Relaxed structures: LaH2F

Films of LaH2F with (11-20) faces were cut to different thicknesses. Each has the bulk's composition, and bare surfaces. Indices refer to the conventional cell of the ordered crystal (P6/mmm). The in-plane lattice was held at the bulk's, and all atoms relaxed.

The (11-20) surface of LaH2F (P6/mmm), 4.1 Å film, relaxed in PBEsol (GPAW):
8
Lattice="4.6196 0 0 0 7.1743 0 0 0 15.069" pbc="T T F"
F 0 3.587 6.344
H 2.31 1.268 6.484
H 2.31 5.906 6.484
La 2.31 3.587 6.762
La 2.31 0 8.307
H 2.31 2.319 8.585
H 2.31 4.855 8.585
F 0 0 8.725
